Relaxed structures from a DFT study of Ta on Al's site at the antiphase boundary on (110) in IrAl (Pm-3m)

They can include metastable forms and reference structures, such as a clean host or a free molecule. Learned potentials proposed many of the starting structures, and made any amorphous part.

A guest at one site (Al65Ir66Ta), relaxed in r2SCAN:
132
Lattice="0 8.4674 0 -8.9811 0 0 -1.4968 0.7234 23.4705" pbc="T T T"
Ir -8.978 1.728 0.925
Ir -5.985 1.728 0.924
Ir -2.99 1.728 0.924
Al -7.481 3.844 0.934
Al -4.488 3.844 0.933
Al -1.494 3.844 0.934
Ir -8.978 5.962 0.925
Ir -5.985 5.962 0.925
Ir -2.991 5.961 0.925
Al -7.481 8.078 0.933
Al -4.488 8.078 0.932
Al -1.494 8.078 0.933
Al -4.488 1.718 3.048
Ir -8.979 3.836 3.03
Ir -5.985 3.835 3.029
Ir -2.991 3.835 3.029
Ir -8.979 8.069 3.03
Ir -5.985 8.069 3.027
Ir -2.991 8.069 3.027
Al -7.482 1.718 3.051
Al -1.494 1.718 3.051
Al -7.482 5.951 3.052
Al -4.488 5.951 3.051
Al -1.494 5.951 3.052
Ir -8.979 1.706 5.133
Ir -5.983 1.706 5.13
Ir -2.993 1.706 5.13
Ir -8.979 5.939 5.137
Ir -5.985 5.939 5.133
Ir -2.991 5.939 5.133
Al -7.483 3.822 5.171
Al -4.488 3.822 5.17
Al -1.494 3.822 5.171
Al -7.481 8.055 5.166
Al -4.488 8.055 5.161
Al -1.496 8.055 5.166
Ir -8.979 3.792 7.237
Ir -5.985 3.804 7.231
Ir -2.992 3.803 7.231
Ir -8.979 8.042 7.225
Ir -5.98 8.035 7.224
Ir -2.996 8.035 7.224
Al -7.467 1.69 7.293
Al -4.488 1.691 7.306
Al -1.509 1.69 7.291
Al -7.482 5.918 7.306
Al -4.488 5.92 7.302
Al -1.494 5.918 7.304
Ir -8.98 1.577 9.336
Ir -5.983 1.582 9.349
Ir -2.992 1.581 9.348
Ir -8.979 5.814 9.347
Al -7.472 3.743 9.435
Al -4.489 3.724 9.437
Al -1.503 3.743 9.436
Ir -5.978 5.812 9.353
Ir -2.999 5.811 9.351
Al -7.44 7.943 9.386
Al -1.536 7.941 9.387
Al -4.488 7.965 9.438
Ta -8.977 0.432 11.632
Al -5.953 0.459 11.645
Al -3.018 0.459 11.645
Al -8.976 4.683 11.647
Al -5.951 4.686 11.645
Al -3.02 4.687 11.645
Ir -7.462 2.611 11.747
Ir -1.508 2.612 11.747
Ir -4.486 2.612 11.756
Ir -7.457 6.826 11.753
Ir -4.485 6.847 11.757
Ir -1.512 6.826 11.755
Al -8.976 2.522 13.809
Al -5.973 2.506 13.805
Al -2.999 2.505 13.805
Al -8.975 6.717 13.812
Al -5.972 6.732 13.81
Al -2.999 6.732 13.811
Ir -7.471 4.625 13.857
Ir -4.485 4.621 13.877
Ir -1.5 4.623 13.858
Ir -7.47 8.857 13.881
Ir -4.486 8.856 13.882
Ir -1.501 8.857 13.881
Al -8.976 4.604 15.928
Al -5.987 4.604 15.935
Al -2.985 4.604 15.935
Al -8.976 8.836 15.942
Ir -7.478 2.486 15.967
Ir -4.485 2.489 15.976
Ir -1.493 2.486 15.967
Ir -7.477 6.722 15.972
Ir -4.486 6.717 15.977
Ir -1.494 6.722 15.972
Al -5.972 8.837 15.955
Al -2.999 8.837 15.954
Al -8.976 2.476 18.054
Al -5.984 2.477 18.058
Al -2.988 2.477 18.058
Ir -7.481 4.591 18.073
Ir -4.486 4.592 18.075
Ir -1.491 4.591 18.073
Al -8.976 6.708 18.055
Al -5.984 6.707 18.059
Al -2.988 6.707 18.059
Ir -7.48 8.826 18.077
Ir -4.486 8.825 18.083
Ir -1.492 8.826 18.077
Ir -7.481 2.467 20.18
Ir -4.486 2.466 20.181
Ir -1.492 2.467 20.18
Al -8.977 4.583 20.172
Al -5.983 4.583 20.173
Al -2.99 4.583 20.173
Ir -7.481 6.7 20.18
Ir -4.486 6.7 20.181
Ir -1.492 6.7 20.18
Al -8.977 8.817 20.175
Al -5.985 8.817 20.177
Al -2.988 8.817 20.177
Al -8.977 2.459 22.289
Al -5.984 2.459 22.289
Al -2.99 2.459 22.288
Ir -7.481 4.576 22.288
Ir -4.487 4.576 22.288
Ir -1.493 4.576 22.288
Al -8.977 6.692 22.289
Al -5.984 6.692 22.289
Al -2.99 6.692 22.289
Ir -7.481 8.81 22.288
Ir -4.487 8.809 22.288
Ir -1.493 8.81 22.288

A guest at one site (Al65Ir66Ta), relaxed in r2SCAN:
132
Lattice="0 8.4674 0 -8.9811 0 0 -1.4968 0.7234 23.4705" pbc="T T T"
Ir -8.978 1.728 0.929
Ir -5.985 1.728 0.928
Ir -2.991 1.728 0.929
Al -7.481 3.845 0.938
Al -4.488 3.845 0.937
Al -1.494 3.845 0.938
Ir -8.978 5.962 0.929
Ir -5.985 5.962 0.928
Ir -2.991 5.962 0.928
Al -7.481 8.078 0.938
Al -4.488 8.078 0.938
Al -1.494 8.078 0.938
Ir -8.979 3.839 3.033
Ir -5.985 3.838 3.031
Ir -2.991 3.838 3.031
Ir -8.978 8.072 3.033
Ir -5.985 8.072 3.032
Ir -2.991 8.072 3.032
Al -7.482 1.721 3.055
Al -4.488 1.721 3.055
Al -1.494 1.721 3.055
Al -7.482 5.955 3.055
Al -4.488 5.955 3.054
Al -1.494 5.955 3.055
Ir -8.979 1.712 5.137
Ir -5.986 1.712 5.134
Ir -2.991 1.711 5.134
Ir -8.978 5.945 5.138
Ir -5.986 5.945 5.134
Ir -2.991 5.945 5.134
Al -7.482 3.828 5.172
Al -4.488 3.828 5.169
Al -1.495 3.828 5.172
Al -7.483 8.061 5.174
Al -4.488 8.061 5.172
Al -1.494 8.061 5.174
Ir -8.979 3.809 7.233
Ir -5.984 3.811 7.228
Ir -2.992 3.811 7.228
Ir -8.979 8.044 7.237
Ir -5.985 8.043 7.229
Ir -2.992 8.043 7.229
Al -7.48 1.696 7.307
Al -4.488 1.699 7.297
Al -1.496 1.695 7.307
Al -7.482 5.932 7.308
Al -4.488 5.932 7.301
Al -1.495 5.932 7.307
Ir -5.98 1.588 9.342
Ir -2.998 1.587 9.342
Ir -5.981 5.825 9.346
Ir -2.994 5.824 9.347
Ir -8.98 1.589 9.352
Al -7.474 3.748 9.414
Al -4.488 3.739 9.429
Al -1.502 3.747 9.414
Ir -8.979 5.822 9.356
Al -7.474 7.973 9.433
Al -4.488 7.973 9.425
Al -1.502 7.973 9.433
Al -8.976 0.421 11.607
Al -5.969 0.444 11.625
Al -3.003 0.444 11.625
Al -8.976 4.7 11.624
Al -5.967 4.701 11.628
Al -3.004 4.7 11.629
Ir -7.43 2.609 11.707
Ir -4.487 2.612 11.743
Ir -1.536 2.608 11.704
Ir -4.487 6.847 11.736
Ir -1.502 6.842 11.75
Ir -7.467 6.843 11.751
Ta -8.976 2.498 13.754
Al -5.953 2.49 13.798
Al -3.018 2.49 13.795
Al -8.976 6.726 13.783
Al -5.954 6.729 13.788
Al -3.018 6.728 13.787
Ir -7.455 4.634 13.86
Ir -4.486 4.619 13.871
Ir -1.516 4.635 13.86
Ir -7.464 8.83 13.861
Ir -4.485 8.844 13.869
Ir -1.507 8.829 13.861
Al -8.976 4.608 15.947
Al -5.975 4.598 15.944
Al -2.997 4.598 15.944
Al -8.976 8.813 15.948
Al -5.976 8.823 15.942
Al -2.996 8.823 15.942
Ir -7.46 2.476 15.986
Ir -4.485 2.477 15.982
Ir -1.511 2.476 15.986
Ir -7.474 6.71 15.962
Ir -4.486 6.711 15.976
Ir -1.497 6.71 15.962
Al -8.977 2.467 18.066
Al -5.974 2.468 18.079
Al -2.998 2.468 18.078
Ir -7.479 4.584 18.078
Ir -4.486 4.587 18.083
Ir -1.494 4.584 18.078
Al -8.977 6.702 18.056
Al -5.987 6.702 18.06
Al -2.985 6.702 18.06
Ir -7.478 8.818 18.078
Ir -4.486 8.815 18.082
Ir -1.494 8.818 18.078
Ir -7.481 2.461 20.186
Ir -4.486 2.461 20.19
Ir -1.493 2.461 20.186
Al -8.977 4.579 20.178
Al -5.985 4.58 20.181
Al -2.989 4.58 20.181
Ir -7.481 6.695 20.182
Ir -4.487 6.695 20.183
Ir -1.492 6.695 20.182
Al -8.977 8.811 20.178
Al -5.984 8.81 20.181
Al -2.989 8.81 20.181
Al -8.978 2.456 22.296
Al -5.985 2.456 22.296
Al -2.989 2.456 22.297
Ir -7.481 4.574 22.291
Ir -4.487 4.573 22.292
Ir -1.493 4.574 22.292
Al -8.978 6.69 22.293
Al -5.984 6.69 22.293
Al -2.99 6.69 22.293
Ir -7.481 8.807 22.292
Ir -4.487 8.807 22.292
Ir -1.493 8.807 22.292

A guest at one site (Al65Ir66Ta), relaxed in r2SCAN:
132
Lattice="0 8.4674 0 -8.9811 0 0 -1.4968 0.7234 23.4705" pbc="T T T"
Ir -8.978 1.729 0.933
Ir -5.985 1.729 0.933
Ir -2.991 1.728 0.933
Al -7.482 3.845 0.942
Al -4.488 3.845 0.942
Al -1.494 3.845 0.942
Ir -8.978 5.962 0.933
Ir -5.985 5.962 0.933
Ir -2.991 5.962 0.933
Al -7.481 8.079 0.945
Al -4.489 8.079 0.946
Al -1.493 8.079 0.946
Ir -8.979 3.841 3.036
Ir -5.985 3.84 3.036
Ir -2.991 3.84 3.036
Ir -8.979 8.074 3.037
Ir -5.985 8.074 3.037
Ir -2.991 8.074 3.037
Al -7.482 1.723 3.059
Al -4.488 1.723 3.059
Al -1.494 1.723 3.059
Al -7.482 5.956 3.06
Al -4.488 5.956 3.06
Al -1.494 5.956 3.06
Ir -8.979 1.715 5.139
Ir -5.986 1.715 5.138
Ir -2.991 1.715 5.138
Ir -8.979 5.948 5.14
Ir -5.985 5.948 5.139
Ir -2.991 5.948 5.14
Al -7.482 3.831 5.178
Al -4.488 3.831 5.178
Al -1.494 3.831 5.178
Al -7.482 8.064 5.177
Al -4.489 8.064 5.176
Al -1.494 8.064 5.177
Ir -8.979 3.815 7.237
Ir -5.986 3.814 7.235
Ir -2.991 3.814 7.235
Ir -8.979 8.047 7.235
Ir -5.986 8.046 7.233
Ir -2.991 8.047 7.233
Al -7.482 1.702 7.307
Al -4.488 1.702 7.303
Al -1.494 1.702 7.307
Al -7.483 5.935 7.311
Al -4.488 5.934 7.309
Al -1.494 5.935 7.312
Ir -8.979 1.59 9.349
Ir -5.983 1.592 9.343
Ir -2.993 1.592 9.344
Al -7.481 3.742 9.439
Al -4.488 3.745 9.433
Al -1.494 3.742 9.439
Ir -8.978 5.822 9.36
Ir -5.986 5.821 9.352
Ir -2.989 5.822 9.353
Al -7.48 7.978 9.429
Al -4.488 7.973 9.422
Al -1.495 7.978 9.429
Al -8.976 0.454 11.619
Al -5.966 0.457 11.607
Al -3.005 0.456 11.607
Al -8.976 4.686 11.639
Al -5.987 4.688 11.634
Al -2.984 4.688 11.635
Ir -7.476 2.61 11.734
Ir -4.486 2.614 11.726
Ir -1.494 2.609 11.733
Ir -4.486 6.844 11.726
Ir -7.471 6.853 11.729
Ir -1.498 6.852 11.729
Al -8.976 6.7 13.747
Al -8.976 2.514 13.753
Al -5.97 2.499 13.765
Al -3 2.498 13.764
Al -5.97 6.716 13.767
Al -3.001 6.715 13.766
Ir -7.452 8.844 13.831
Ir -4.485 8.846 13.85
Ir -1.518 8.843 13.83
Ir -7.47 4.615 13.865
Ir -4.485 4.614 13.85
Ir -1.499 4.614 13.864
Al -8.976 4.59 15.923
Al -5.955 4.592 15.923
Al -3.016 4.592 15.923
Ta -8.976 8.826 15.914
Al -5.951 8.825 15.926
Al -3.019 8.825 15.925
Ir -7.456 2.494 15.961
Ir -4.486 2.478 15.964
Ir -1.515 2.493 15.96
Ir -7.461 6.689 15.962
Ir -4.485 6.704 15.964
Ir -1.51 6.688 15.962
Al -8.977 2.483 18.075
Al -5.973 2.469 18.066
Al -2.999 2.469 18.066
Ir -7.474 4.58 18.069
Ir -4.486 4.581 18.081
Ir -1.498 4.58 18.069
Al -8.977 6.678 18.076
Al -5.974 6.693 18.066
Al -2.998 6.693 18.066
Ir -7.46 8.813 18.096
Ir -4.486 8.814 18.085
Ir -1.51 8.813 18.096
Ir -7.478 2.458 20.186
Ir -4.486 2.462 20.19
Ir -1.495 2.458 20.186
Al -8.977 4.576 20.179
Al -5.987 4.576 20.183
Al -2.986 4.576 20.183
Ir -7.478 6.693 20.187
Ir -4.487 6.689 20.19
Ir -1.495 6.693 20.187
Al -8.977 8.809 20.193
Al -5.972 8.809 20.203
Al -3.001 8.809 20.203
Al -8.978 2.456 22.298
Al -5.985 2.457 22.301
Al -2.989 2.457 22.301
Ir -7.482 4.572 22.294
Ir -4.487 4.572 22.295
Ir -1.493 4.572 22.294
Al -8.978 6.688 22.298
Al -5.985 6.687 22.301
Al -2.99 6.687 22.302
Ir -7.481 8.806 22.299
Ir -4.487 8.806 22.302
Ir -1.494 8.806 22.299

A guest at one site (Al65Ir66Ta), relaxed in r2SCAN:
132
Lattice="0 8.4674 0 -8.9811 0 0 -1.4968 0.7234 23.4705" pbc="T T T"
Ir -8.981 1.727 0.94
Ir -5.982 1.727 0.94
Ir -2.991 1.732 0.943
Al -7.481 3.845 0.947
Ir -8.981 5.963 0.941
Ir -5.982 5.963 0.94
Ir -2.991 5.959 0.944
Al -4.491 3.845 0.951
Al -1.491 3.845 0.951
Al -7.482 8.078 0.963
Al -4.476 8.079 0.971
Al -1.505 8.078 0.97
Ir -8.978 3.841 3.043
Ir -5.986 3.84 3.043
Ir -2.992 3.841 3.045
Ir -8.979 8.075 3.049
Ir -5.985 8.074 3.049
Al -7.482 1.724 3.069
Al -4.489 1.725 3.072
Al -1.494 1.725 3.072
Al -7.482 5.956 3.069
Al -4.489 5.955 3.072
Al -1.494 5.955 3.072
Ir -2.991 8.075 3.052
Ir -8.979 1.716 5.149
Ir -5.986 1.716 5.149
Ir -2.992 1.715 5.15
Ir -8.979 5.949 5.149
Ir -5.986 5.948 5.149
Ir -2.992 5.949 5.15
Al -7.482 3.831 5.187
Al -4.489 3.831 5.188
Al -1.495 3.831 5.188
Al -7.482 8.065 5.19
Al -4.49 8.065 5.192
Al -1.494 8.065 5.192
Ir -8.979 3.814 7.244
Ir -5.986 3.814 7.244
Ir -2.992 3.814 7.244
Ir -8.979 8.048 7.246
Ir -5.986 8.048 7.245
Ir -2.992 8.048 7.246
Al -7.482 1.703 7.319
Al -4.488 1.703 7.319
Al -1.495 1.702 7.319
Al -7.482 5.935 7.32
Al -4.488 5.935 7.32
Al -1.495 5.935 7.32
Ir -8.979 1.587 9.361
Ir -5.985 1.587 9.36
Ir -2.99 1.587 9.361
Al -7.482 3.743 9.445
Al -4.488 3.742 9.445
Al -1.495 3.742 9.446
Ir -8.979 5.82 9.361
Ir -5.985 5.82 9.361
Ir -2.99 5.82 9.361
Al -7.481 7.975 9.445
Al -4.488 7.976 9.444
Al -1.494 7.975 9.445
Al -8.977 0.451 11.642
Al -5.984 0.451 11.639
Al -2.988 0.451 11.64
Al -8.977 4.686 11.646
Al -5.981 4.685 11.644
Al -2.99 4.685 11.644
Ir -7.481 2.609 11.732
Ir -4.486 2.607 11.731
Ir -1.492 2.609 11.732
Ir -7.48 6.841 11.732
Ir -4.486 6.841 11.729
Ir -1.491 6.841 11.732
Al -8.976 2.492 13.772
Al -5.982 2.493 13.769
Al -2.988 2.493 13.769
Al -8.976 6.723 13.773
Al -5.982 6.722 13.769
Al -2.988 6.722 13.768
Ir -7.478 8.846 13.845
Ir -4.485 8.846 13.839
Ir -1.492 8.846 13.845
Ir -7.479 4.612 13.852
Ir -4.485 4.612 13.85
Ir -1.49 4.612 13.852
Ir -7.476 2.475 15.948
Ir -4.485 2.479 15.944
Ir -1.494 2.475 15.948
Al -8.976 4.594 15.908
Al -5.985 4.594 15.906
Al -2.986 4.594 15.906
Ir -7.476 6.711 15.948
Ir -4.485 6.707 15.944
Ir -1.495 6.712 15.948
Al -8.976 8.828 15.893
Al -5.969 8.828 15.885
Al -3.002 8.828 15.884
Al -8.976 2.49 18.014
Al -5.972 2.473 18.026
Al -3 2.473 18.026
Al -8.976 6.677 18.014
Al -5.971 6.694 18.026
Al -3 6.694 18.026
Ir -7.459 8.816 18.036
Ir -1.513 8.816 18.035
Ir -7.472 4.583 18.064
Ir -4.485 4.583 18.053
Ir -1.499 4.583 18.064
Ir -4.486 8.816 18.051
Ir -7.458 2.479 20.173
Ir -4.486 2.465 20.175
Ir -1.515 2.479 20.173
Al -8.977 4.576 20.168
Al -5.957 4.577 20.167
Al -3.015 4.577 20.168
Ir -7.459 6.674 20.176
Ir -4.486 6.688 20.175
Ir -1.513 6.673 20.175
Ta -8.977 8.811 20.165
Al -5.951 8.81 20.168
Al -3.021 8.81 20.168
Al -8.978 2.477 22.317
Al -5.974 2.46 22.305
Al -3 2.46 22.305
Ir -7.474 4.572 22.29
Ir -4.487 4.572 22.3
Ir -1.5 4.571 22.289
Al -8.978 6.666 22.318
Al -5.974 6.683 22.306
Al -3 6.683 22.306
Ir -7.461 8.805 22.316
Ir -4.487 8.806 22.304
Ir -1.512 8.805 22.315

A guest at one site (Al65Ir66Ta), relaxed in r2SCAN:
132
Lattice="0 8.4674 0 -8.9811 0 0 -1.4968 0.7234 23.4705" pbc="T T T"
Ir -2.991 1.729 0.945
Ir -8.985 5.962 0.931
Ir -5.978 5.963 0.931
Ir -2.991 5.963 0.941
Ir -8.997 1.729 0.957
Ir -5.965 1.729 0.958
Al -7.481 3.869 0.965
Al -4.477 3.852 0.953
Al -1.504 3.852 0.953
Al -7.481 8.056 0.966
Al -4.477 8.074 0.954
Al -1.504 8.073 0.954
Ir -8.982 3.839 3.047
Ir -5.982 3.839 3.047
Ir -8.982 8.075 3.048
Ir -5.982 8.076 3.048
Al -7.482 1.723 3.085
Al -4.476 1.723 3.093
Al -1.506 1.723 3.093
Ir -2.991 3.844 3.051
Al -7.482 5.956 3.07
Al -4.491 5.957 3.073
Al -1.492 5.957 3.072
Ir -2.992 8.072 3.051
Ir -8.98 1.715 5.157
Ir -5.985 1.714 5.157
Ir -2.992 1.715 5.161
Al -7.482 3.831 5.192
Al -4.489 3.833 5.195
Al -1.494 3.833 5.195
Ir -8.978 5.948 5.15
Ir -5.986 5.948 5.15
Ir -2.992 5.948 5.151
Al -7.482 8.064 5.192
Al -4.489 8.062 5.196
Al -1.494 8.062 5.196
Ir -8.979 3.814 7.249
Ir -5.986 3.814 7.249
Ir -8.979 8.046 7.249
Ir -5.986 8.046 7.249
Al -7.482 1.701 7.327
Al -4.489 1.701 7.329
Al -1.494 1.701 7.329
Ir -2.992 3.813 7.25
Al -7.482 5.935 7.324
Al -4.488 5.935 7.325
Al -1.495 5.935 7.324
Ir -2.992 8.047 7.25
Ir -8.978 1.585 9.367
Ir -5.985 1.585 9.366
Ir -2.992 1.585 9.368
Ir -8.979 5.819 9.364
Ir -5.985 5.819 9.365
Ir -2.989 5.819 9.365
Al -7.481 3.742 9.451
Al -4.488 3.742 9.451
Al -1.495 3.741 9.451
Al -7.482 7.974 9.452
Al -4.488 7.974 9.452
Al -1.495 7.974 9.452
Al -8.977 4.684 11.65
Al -5.982 4.684 11.65
Al -2.989 4.684 11.65
Al -8.977 0.449 11.651
Al -5.982 0.449 11.65
Al -2.989 0.448 11.651
Ir -7.48 2.606 11.734
Ir -4.485 2.606 11.734
Ir -1.492 2.606 11.735
Ir -7.479 6.839 11.737
Ir -4.488 6.839 11.736
Ir -1.492 6.839 11.736
Al -8.976 2.489 13.774
Al -5.983 2.489 13.772
Al -2.988 2.489 13.773
Al -8.976 6.723 13.778
Al -5.982 6.723 13.778
Al -2.989 6.723 13.777
Ir -7.479 4.612 13.852
Ir -4.485 4.611 13.851
Ir -1.491 4.612 13.852
Ir -7.479 8.844 13.853
Ir -4.485 8.844 13.851
Ir -1.491 8.844 13.852
Ir -7.479 2.476 15.945
Ir -4.485 2.476 15.941
Ir -1.492 2.476 15.945
Al -8.976 4.594 15.909
Al -5.983 4.596 15.906
Al -2.988 4.596 15.906
Al -8.976 8.826 15.91
Al -5.983 8.825 15.906
Al -2.988 8.825 15.906
Ir -7.48 6.71 15.951
Ir -4.485 6.709 15.95
Ir -1.491 6.71 15.951
Al -8.976 2.468 18.016
Al -5.971 2.468 18.009
Al -3.001 2.468 18.008
Al -8.976 6.702 18.032
Al -5.985 6.701 18.029
Al -2.986 6.701 18.029
Ir -7.477 4.583 18.054
Ir -4.485 4.586 18.05
Ir -1.495 4.582 18.054
Ir -7.477 8.819 18.054
Ir -4.486 8.814 18.051
Ir -1.495 8.819 18.054
Ir -7.461 2.462 20.144
Ir -1.512 2.462 20.144
Al -8.977 4.602 20.136
Al -5.973 4.585 20.147
Al -3 4.584 20.148
Al -8.977 8.789 20.136
Al -5.973 8.806 20.148
Al -3 8.806 20.148
Ir -4.486 2.461 20.157
Ir -7.473 6.696 20.171
Ir -4.486 6.695 20.161
Ir -1.499 6.695 20.17
Ta -8.977 2.457 22.286
Al -5.952 2.457 22.286
Al -3.022 2.457 22.286
Ir -7.459 4.594 22.285
Ir -4.487 4.579 22.286
Ir -1.515 4.594 22.284
Al -8.977 6.691 22.286
Al -5.958 6.691 22.286
Al -3.016 6.691 22.286
Ir -7.458 8.788 22.288
Ir -4.487 8.803 22.286
Ir -1.515 8.787 22.287
